Relaxed crystal structures

Mn2Al9 (P21/c), relaxed in r2SCAN:
{"group": "P2_1/c", "cell": {"a": 6.347, "b": 6.541, "c": 8.34, "beta": 101.9}, "sites": [["Mn", "4e", 0.2881, 0.6105, 0.3746], ["Al", "2a", 0, 0, 0], ["Al", "4e", 0.3924, 0.9433, 0.2327], ["Al", "4e", 0.0662, 0.3023, 0.2226], ["Al", "4e", 0.3625, 0.2462, 0.9908], ["Al", "4e", 0.2143, 0.6126, 0.0634]]}
